Relaxed structures from a DFT study of these cases:
- interstitial O in NbAl3 (I4/mmm)
- a neutral Al vacancy in NbAl3 (I4/mmm); the lowest of the inequivalent Al sites
- O trapped at a vacancy of Al in NbAl3 (I4/mmm); the lowest of the inequivalent Al sites
- a neutral Nb vacancy in NbAl3 (I4/mmm)
- O trapped at a vacancy of Nb in NbAl3 (I4/mmm)
- O migration by the interstitial mechanism in NbAl3 (I4/mmm)

They can include metastable forms, forms that only their symmetry keeps from distorting, and reference structures, such as a clean host or a free molecule. Many lattices were held, and may come from another functional. Learned potentials proposed many of the starting structures, and made any amorphous part.

A supercell (81 Al, 27 Nb and 1 O atoms), relaxed in r2SCAN:
109
Lattice="0 -11.5035 0 -11.5035 0 0 5.7518 -5.7518 -12.8684" pbc="T T T"
Nb -5.746 -17.249 -12.863
Nb 1.912 -17.25 -12.862
Al -3.832 -15.336 -12.865
Al -0.002 -15.336 -12.866
Al -3.832 -11.506 -12.866
Al -0.003 -11.506 -12.865
Nb -5.746 -9.592 -12.863
Nb 1.911 -9.592 -12.862
Al 3.835 -15.329 -12.833
Al 3.835 -11.513 -12.832
Al -3.825 -7.669 -12.833
Al -0.009 -7.669 -12.832
Al 3.835 -7.669 -12.766
Al -5.749 -15.333 -10.722
Al -1.917 -15.338 -10.73
Al 1.915 -15.334 -10.722
Al -3.834 -13.421 -10.73
Al 0 -13.421 -10.73
Al 3.835 -13.421 -10.717
Al -5.749 -11.508 -10.722
Al -1.917 -11.504 -10.73
Al 1.915 -11.508 -10.722
Al -3.83 -9.589 -10.722
Al -0.004 -9.589 -10.721
Al 3.835 -9.594 -10.708
Al -5.744 -7.669 -10.709
Al -1.917 -7.669 -10.717
Al 1.91 -7.669 -10.708
Al -3.83 -5.749 -10.722
Al -0.004 -5.749 -10.721
Al 3.835 -5.744 -10.709
Nb -3.843 -15.347 -8.602
Nb 0.009 -15.347 -8.601
Al -5.751 -13.421 -8.58
Al -1.917 -13.421 -8.589
Al 1.917 -13.421 -8.58
Nb -7.669 -11.504 -8.576
Nb -3.843 -11.495 -8.601
Nb 0.009 -11.495 -8.602
Al -5.753 -9.584 -8.576
Al -1.917 -9.587 -8.58
Al 1.919 -9.584 -8.577
Nb -7.669 -7.669 -8.575
Nb -3.834 -7.669 -8.576
Nb 0 -7.669 -8.576
Al -5.753 -5.753 -8.577
Al -1.917 -5.75 -8.58
Al 1.919 -5.753 -8.576
Nb -7.668 -3.834 -8.576
Al -3.834 -13.421 -6.472
Al 0 -13.421 -6.472
Al -1.917 -11.504 -6.472
Al -1.917 -3.834 -6.472
Al -7.669 -13.421 -6.433
Al -5.753 -11.503 -6.442
Al 1.919 -11.503 -6.442
Al -7.669 -9.587 -6.433
Al -3.835 -9.585 -6.442
Al 0.001 -9.585 -6.442
Al -5.751 -7.669 -6.433
Al -1.917 -7.669 -6.433
Al 1.917 -7.669 -6.433
Al -7.669 -5.751 -6.433
Al -3.835 -5.753 -6.442
Al 0.001 -5.753 -6.442
Al -5.753 -3.835 -6.442
Al 1.919 -3.835 -6.442
Nb -1.917 -13.42 -4.485
Al -7.669 -11.507 -4.29
Al -3.84 -11.498 -4.327
Al 0.005 -11.498 -4.325
Nb -5.752 -9.585 -4.291
Nb -1.917 -9.598 -4.28
Nb 1.918 -9.586 -4.291
Al -7.669 -7.669 -4.287
Al -3.831 -7.669 -4.289
Al -0.003 -7.669 -4.289
Nb -5.752 -5.752 -4.291
Nb 1.918 -5.752 -4.291
Nb -1.917 -5.74 -4.28
Al -7.669 -3.831 -4.29
Al -3.839 -3.839 -4.326
Al 0.006 -3.84 -4.326
Nb -5.74 -1.917 -4.28
Nb 1.906 -1.917 -4.281
O -1.923 -1.919 -2.31
Al -9.584 -11.494 -2.148
Al -5.753 -11.494 -2.148
Al -1.917 -11.456 -2.082
Al -7.669 -9.584 -2.146
Al -3.843 -9.585 -2.148
Al 0.009 -9.584 -2.148
Al -9.584 -7.669 -2.146
Al -5.754 -7.669 -2.146
Al -1.917 -7.669 -2.128
Al -7.669 -5.754 -2.146
Al -3.844 -5.754 -2.148
Al 0.009 -5.753 -2.148
Al -1.917 -3.883 -2.082
Al -9.584 -3.843 -2.148
Al -5.754 -3.844 -2.148
Al -7.669 -1.917 -2.128
Al -3.885 -1.918 -2.082
Al 0.048 -1.917 -2.083
Nb -7.669 -11.501 0
Nb -11.501 -7.669 0
Nb -7.669 -7.669 -0.004
Nb -3.837 -7.669 0
Nb -7.669 -3.837 0

A supercell (81 Al, 27 Nb and 1 O atoms), relaxed in r2SCAN:
109
Lattice="0 -11.5035 0 -11.5035 0 0 5.7518 -5.7518 -12.8684" pbc="T T T"
Nb -5.743 -17.235 -12.861
Nb -1.909 -17.247 -12.864
Nb 1.916 -17.249 -12.866
Al -3.827 -15.334 -12.861
Al 0.005 -15.334 -12.85
Nb -1.91 -13.423 -12.866
Nb 1.914 -13.425 -12.858
Nb -1.896 -9.578 -12.861
Al 0.004 -7.662 -12.861
Al -3.814 -7.649 -12.851
Al -3.81 -11.488 -12.811
Al 3.843 -11.496 -12.831
Nb -5.712 -9.547 -12.799
Al 3.851 -7.645 -12.811
Al -5.749 -15.333 -10.725
Al -1.911 -15.335 -10.719
Al 1.919 -15.335 -10.723
Al -3.828 -13.417 -10.721
Al 0.004 -13.42 -10.723
Al 3.834 -13.419 -10.72
Al -5.749 -11.499 -10.713
Al -1.905 -11.5 -10.717
Al 1.92 -11.505 -10.72
Al -3.829 -9.574 -10.715
Al 0.006 -9.584 -10.725
Al 3.84 -9.584 -10.713
Al -5.739 -7.664 -10.715
Al -1.909 -7.663 -10.721
Al 1.922 -7.662 -10.721
Al -3.828 -5.744 -10.721
Al 0.004 -5.746 -10.719
Al 3.839 -5.74 -10.717
Nb -3.836 -15.334 -8.585
Nb 3.837 -15.333 -8.586
Al -5.753 -13.418 -8.584
Al -1.914 -13.419 -8.574
Al 1.917 -13.422 -8.57
Nb -3.833 -11.504 -8.582
Nb 0.006 -11.502 -8.586
Nb 3.832 -11.507 -8.579
Al -5.751 -9.586 -8.579
Al -1.914 -9.589 -8.583
Al 1.92 -9.588 -8.584
Nb -3.827 -7.663 -8.576
Nb 0.005 -7.671 -8.585
Nb 3.834 -7.668 -8.582
Al -5.754 -5.749 -8.583
Al -1.913 -5.748 -8.575
Al 1.92 -5.749 -8.574
Nb 0 -3.835 -8.567
Al -1.907 -7.694 -6.457
Al -3.858 -5.742 -6.457
Al -7.674 -13.425 -6.437
Al -3.844 -13.42 -6.441
Al -0.005 -13.421 -6.43
Al -5.759 -11.507 -6.444
Al -1.918 -11.5 -6.442
Al 1.913 -11.509 -6.437
Al -7.671 -9.594 -6.444
Al -3.841 -9.593 -6.446
Al 0.005 -9.592 -6.437
Al -5.758 -7.676 -6.446
Al 1.918 -7.679 -6.441
Al -7.665 -5.753 -6.442
Al 0.005 -5.761 -6.434
Al -5.757 -3.83 -6.437
Al -1.925 -3.831 -6.435
Al 1.918 -3.84 -6.431
Nb -1.994 -5.83 -4.353
Nb -5.762 -13.413 -4.295
Nb -1.953 -13.373 -4.315
Al -7.679 -11.515 -4.302
Al -3.847 -11.492 -4.312
Al 0 -11.505 -4.291
Nb -9.578 -9.598 -4.295
Nb -5.762 -9.598 -4.295
Nb -1.923 -9.59 -4.298
Al -7.657 -7.682 -4.313
Al -3.873 -7.708 -4.292
Al 0.014 -7.678 -4.262
Nb -9.537 -5.788 -4.315
Nb -5.755 -5.758 -4.298
Al -0.016 -3.851 -4.262
Al -7.67 -3.835 -4.292
Al -3.843 -3.822 -4.262
Nb 1.906 -1.929 -4.286
O -0.891 -4.726 -2.882
Al 0.003 -9.592 -2.15
Al -9.529 -7.725 -2.16
Al -1.933 -7.689 -2.152
Al -3.855 -5.769 -2.152
Al -5.757 -3.832 -2.15
Al -3.89 -1.861 -2.16
Al -9.582 -11.498 -2.143
Al -5.766 -11.49 -2.144
Al -1.919 -11.504 -2.145
Al -7.655 -9.602 -2.144
Al -3.84 -9.593 -2.142
Al -5.758 -7.676 -2.142
Al 0.193 -5.855 -2.06
Al -7.669 -5.755 -2.145
Al -9.56 -3.813 -2.121
Al -2.02 -3.643 -2.06
Al -7.663 -1.914 -2.143
Al 0.022 -1.892 -2.121
Al -1.919 -9.582 -0.01
Nb 0.004 -7.661 -0.015
Al -5.747 -5.754 -0.011
Nb -3.825 -3.831 -0.015

A supercell (80 Al, 27 Nb and 1 O atoms), relaxed in r2SCAN:
108
Lattice="0 -11.5035 0 -11.5035 0 0 5.7518 -5.7518 -12.8684" pbc="T T T"
Nb 5.75 -13.421 -12.866
Nb -1.908 -9.591 -12.851
Nb 1.93 -9.578 -12.865
Nb 1.929 -5.762 -12.865
Nb -1.908 -5.748 -12.851
Nb -5.754 -17.2 -12.803
Al -3.831 -15.33 -12.843
Al -3.83 -11.513 -12.843
Nb -5.754 -9.644 -12.804
Al 0.014 -7.67 -12.827
Al -5.753 -15.336 -10.716
Al -1.914 -15.339 -10.727
Al 1.919 -15.342 -10.732
Al -3.834 -13.422 -10.717
Al 0.001 -13.422 -10.735
Al 3.833 -13.422 -10.727
Al -5.754 -11.508 -10.716
Al -1.914 -11.504 -10.727
Al 1.919 -11.501 -10.732
Al -3.84 -9.587 -10.719
Al 0.004 -9.582 -10.723
Al 3.84 -9.587 -10.725
Al -5.751 -7.669 -10.723
Al -1.928 -7.67 -10.725
Al 1.933 -7.67 -10.726
Al -3.84 -5.753 -10.718
Al 0.005 -5.758 -10.723
Al 3.841 -5.752 -10.725
Nb -0.005 -15.346 -8.601
Al -5.754 -13.421 -8.584
Al -1.917 -13.422 -8.587
Al 1.914 -13.421 -8.591
Nb -3.836 -11.505 -8.574
Nb -0.006 -11.496 -8.601
Nb 3.837 -11.5 -8.59
Al -5.752 -9.583 -8.582
Al -1.92 -9.584 -8.582
Al 1.917 -9.586 -8.584
Nb -7.674 -7.67 -8.564
Nb -3.834 -7.67 -8.565
Nb 0.002 -7.67 -8.572
Al -5.752 -5.756 -8.582
Al -1.92 -5.755 -8.582
Al 1.917 -5.753 -8.583
Nb -3.835 -3.835 -8.573
Nb 3.837 -3.84 -8.59
Al -7.671 -13.422 -6.468
Al -0.006 -13.421 -6.471
Al 1.911 -11.509 -6.461
Al 1.912 -3.83 -6.461
Al -3.839 -13.422 -6.437
Al -5.751 -11.501 -6.438
Al -1.925 -11.507 -6.441
Al -7.673 -9.584 -6.434
Al -3.835 -9.585 -6.43
Al -0.004 -9.591 -6.434
Al -5.755 -7.67 -6.426
Al -1.916 -7.67 -6.431
Al 1.909 -7.67 -6.426
Al -7.673 -5.756 -6.434
Al -3.835 -5.754 -6.43
Al -0.003 -5.748 -6.434
Al -5.751 -3.839 -6.438
Al -1.925 -3.833 -6.441
Nb 1.921 -13.421 -4.449
Nb -1.95 -13.422 -4.34
Al -7.664 -11.497 -4.322
Al -3.835 -11.503 -4.274
Al -0.02 -11.54 -4.297
Nb -5.755 -9.586 -4.286
Nb -1.916 -9.587 -4.294
Nb 1.904 -9.608 -4.278
Al -7.682 -7.67 -4.263
Al -3.833 -7.67 -4.267
Al 0 -7.67 -4.279
Nb -5.754 -5.754 -4.286
Nb -1.916 -5.752 -4.294
Nb 1.903 -5.732 -4.278
Al -7.665 -3.842 -4.322
Al -3.836 -3.836 -4.274
Al -0.02 -3.8 -4.296
Nb -5.766 -1.918 -4.282
O -9.471 -1.918 -2.276
Al -9.713 -11.553 -2.087
Al -1.799 -11.609 -2.149
Al -5.746 -11.493 -2.142
Al -7.695 -9.626 -2.143
Al -3.797 -9.62 -2.143
Al -0.016 -9.602 -2.142
Al -9.593 -7.67 -2.129
Al -5.752 -7.67 -2.142
Al -1.917 -7.67 -2.145
Al -7.695 -5.713 -2.144
Al -3.797 -5.721 -2.143
Al -0.017 -5.737 -2.142
Al -9.712 -3.786 -2.087
Al -5.745 -3.847 -2.142
Al -1.8 -3.731 -2.148
Al -7.586 -1.918 -2.083
Al -3.812 -1.918 -2.136
Al -5.745 -9.59 -0.013
Al -1.922 -9.584 -0.005
Nb -7.667 -7.67 -0.002
Nb -3.834 -7.67 -0.003
Al -1.922 -5.756 -0.003
Al -5.745 -5.749 -0.013
Al -9.649 -1.919 -0.037
Al -1.849 -1.918 -0.046

A supercell (80 Al, 27 Nb and 1 O atoms), relaxed in r2SCAN:
108
Lattice="0 -11.5035 0 -11.5035 0 0 5.7518 -5.7518 -12.8684" pbc="T T T"
Nb -5.72 -17.221 -12.864
Nb 1.928 -13.422 -12.861
Nb -5.72 -9.622 -12.864
Nb -1.9 -9.579 -12.866
Nb -1.899 -5.76 -12.865
O 1.737 -7.67 -12.239
Al -5.795 -7.669 -10.801
Al -5.733 -15.332 -10.725
Al -1.934 -15.327 -10.717
Al 1.923 -15.33 -10.71
Al -3.834 -13.421 -10.72
Al -0.006 -13.421 -10.715
Al 3.845 -13.422 -10.721
Al -5.734 -11.511 -10.725
Al -1.934 -11.516 -10.717
Al 1.924 -11.513 -10.71
Al -0.03 -9.653 -10.69
Al -3.833 -9.572 -10.728
Al 3.858 -9.632 -10.743
Al -1.883 -7.67 -10.74
Al -3.832 -5.768 -10.728
Al -0.03 -5.685 -10.691
Al 3.859 -5.708 -10.742
Al 1.94 -7.669 -10.493
Nb -7.66 -15.326 -8.566
Nb -0.009 -15.323 -8.56
Al -5.743 -13.422 -8.575
Al -1.924 -13.421 -8.562
Al 1.919 -13.422 -8.573
Nb -7.66 -11.517 -8.566
Nb -3.831 -11.505 -8.573
Nb -0.009 -11.52 -8.56
Al -5.75 -9.587 -8.608
Al -1.919 -9.591 -8.577
Al 1.92 -9.625 -8.567
Nb -3.831 -7.67 -8.583
Nb 0.007 -7.67 -8.587
Nb 3.83 -7.67 -8.601
Al -5.75 -5.752 -8.607
Al -1.919 -5.748 -8.577
Al 1.92 -5.714 -8.567
Nb -3.831 -3.835 -8.572
Al -7.663 -13.421 -6.43
Al -3.835 -13.421 -6.431
Al -0.004 -13.421 -6.416
Al -5.748 -11.501 -6.437
Al -1.918 -11.502 -6.425
Al 1.916 -11.513 -6.42
Al -7.667 -9.594 -6.434
Al -3.835 -9.584 -6.437
Al 0.001 -9.596 -6.423
Al -5.75 -7.669 -6.441
Al -1.918 -7.669 -6.434
Al 1.919 -7.67 -6.432
Al -3.835 -5.755 -6.437
Al -7.667 -5.745 -6.434
Al 0.001 -5.744 -6.422
Al -5.748 -3.838 -6.437
Al -1.918 -3.837 -6.425
Al 1.916 -3.826 -6.419
Nb -5.755 -13.421 -4.309
Al -7.669 -11.505 -4.285
Al -3.833 -11.498 -4.29
Nb -5.758 -9.581 -4.3
Nb -1.913 -9.581 -4.294
Nb 1.919 -9.587 -4.293
Al -7.671 -7.67 -4.298
Al -3.834 -7.67 -4.284
Al 0.005 -7.67 -4.287
Nb -5.758 -5.758 -4.3
Nb -1.912 -5.758 -4.294
Nb 1.92 -5.752 -4.293
Al -7.669 -3.835 -4.285
Al -3.833 -3.841 -4.291
Nb -1.922 -1.918 -4.276
Nb 1.917 -1.918 -4.287
Al -0.006 -11.509 -4.246
Al -0.006 -3.83 -4.245
Al -3.829 -9.569 -2.151
Al -5.759 -7.669 -2.155
Al -3.828 -5.77 -2.15
Al -7.673 -1.918 -2.163
Al -3.817 -1.918 -2.205
Al -9.59 -11.513 -2.135
Al -5.734 -11.502 -2.144
Al -1.927 -11.517 -2.079
Al -7.67 -9.592 -2.148
Al 0.003 -9.59 -2.139
Al -9.585 -7.67 -2.147
Al -1.903 -7.67 -2.15
Al -7.67 -5.747 -2.148
Al 0.003 -5.749 -2.139
Al -9.59 -3.826 -2.135
Al -5.734 -3.838 -2.145
Al -1.927 -3.822 -2.079
Al -0.034 -1.917 -2.072
Al -5.712 -1.918 -0.137
Nb -3.849 -11.371 -0.019
Al -9.582 -9.595 -0.004
Al -5.771 -9.561 -0.012
Al -1.888 -9.59 -0.005
Nb -11.491 -7.67 0.001
Nb -7.679 -7.669 0.001
Al -5.771 -5.778 -0.012
Al -1.888 -5.751 -0.005
Al -9.582 -5.744 -0.004
Nb -3.848 -3.969 -0.02
Al -9.613 -1.918 -0.004

A supercell (81 Al, 26 Nb and 1 O atoms), relaxed in r2SCAN:
108
Lattice="0 -11.5035 0 -11.5035 0 0 5.7518 -5.7518 -12.8684" pbc="T T T"
Al 0 -15.333 -12.864
Al -3.829 -11.504 -12.864
Al 0 -11.504 -12.864
Al 3.83 -11.504 -12.864
Al 0.001 -7.675 -12.864
O -5.753 -5.753 -11.271
Al -5.752 -15.349 -10.715
Al -1.93 -15.337 -10.74
Al 1.931 -15.337 -10.74
Al -3.833 -13.434 -10.74
Al 0.001 -13.427 -10.725
Al 3.833 -13.434 -10.74
Al -5.752 -11.504 -10.707
Al -1.922 -11.504 -10.725
Al 1.923 -11.504 -10.725
Al -3.833 -9.574 -10.74
Al 0 -9.582 -10.725
Al 3.833 -9.574 -10.74
Al -5.751 -7.659 -10.714
Al -1.93 -7.671 -10.74
Al 1.931 -7.671 -10.74
Al -3.846 -5.753 -10.715
Al 0 -5.752 -10.707
Al 3.845 -5.752 -10.714
Al -5.752 -13.419 -8.58
Al -1.919 -13.423 -8.589
Al 1.919 -13.423 -8.589
Nb -3.831 -11.505 -8.574
Nb 0 -11.504 -8.575
Nb 3.832 -11.504 -8.574
Al -5.751 -9.589 -8.58
Al -1.918 -9.585 -8.59
Al 1.919 -9.585 -8.589
Nb -3.839 -7.665 -8.592
Nb 0.001 -7.672 -8.574
Nb 3.839 -7.665 -8.592
Al -1.915 -5.752 -8.58
Al 1.915 -5.752 -8.58
Nb -3.839 -3.84 -8.592
Nb 0 -3.832 -8.574
Nb 3.839 -3.84 -8.592
Al -5.752 -5.752 -8.484
Al -7.668 -13.416 -6.438
Al -3.835 -13.416 -6.438
Al 0 -13.417 -6.439
Al -5.751 -11.504 -6.435
Al -1.913 -11.504 -6.439
Al 1.913 -11.504 -6.439
Al -7.668 -9.593 -6.438
Al -3.835 -9.592 -6.438
Al 0 -9.591 -6.439
Al -5.752 -7.677 -6.426
Al -1.912 -7.669 -6.438
Al 1.912 -7.669 -6.438
Al -7.676 -5.753 -6.425
Al -3.827 -5.752 -6.425
Al 0 -5.752 -6.435
Al -5.751 -3.828 -6.425
Al -1.911 -3.836 -6.438
Al 1.912 -3.836 -6.437
Al -7.666 -11.505 -4.286
Al -3.837 -11.504 -4.285
Nb -5.752 -9.585 -4.294
Nb -1.913 -9.591 -4.282
Nb 1.913 -9.591 -4.282
Al -7.671 -7.673 -4.29
Al -3.831 -7.672 -4.29
Al 0 -7.667 -4.286
Nb -5.751 -5.752 -4.288
Nb -1.919 -5.752 -4.294
Nb 1.919 -5.753 -4.294
Al -7.672 -3.832 -4.291
Al -3.831 -3.832 -4.29
Al 0.001 -3.838 -4.285
Nb -5.751 -1.92 -4.294
Nb -1.912 -1.913 -4.281
Nb 1.913 -1.913 -4.282
Al 0 -11.504 -4.246
Al -9.563 -11.504 -2.161
Al -5.751 -11.504 -2.155
Al -1.94 -11.503 -2.16
Al 0 -9.563 -2.161
Al 0 -5.752 -2.155
Al 0.001 -1.941 -2.16
Al -7.661 -9.578 -2.14
Al -3.842 -9.577 -2.14
Al -9.577 -7.662 -2.14
Al -5.752 -7.668 -2.145
Al -1.926 -7.662 -2.14
Al -7.666 -5.752 -2.145
Al -3.836 -5.752 -2.145
Al -9.576 -3.843 -2.14
Al -5.752 -3.837 -2.145
Al -1.926 -3.843 -2.14
Al -7.661 -1.927 -2.14
Al -3.841 -1.927 -2.14
Al -9.637 -9.637 -0.046
Al -1.867 -9.637 -0.047
Nb -7.672 -7.673 -0.003
Nb -3.831 -7.672 -0.003
Nb 0 -7.68 0.001
Nb -7.671 -3.832 -0.004
Nb -3.831 -3.832 -0.003
Nb 0.001 -3.824 0.001
Al -9.636 -1.868 -0.048
Al -1.866 -1.867 -0.047
Nb -7.679 -0.001 0.001
Nb -3.823 0 0.001
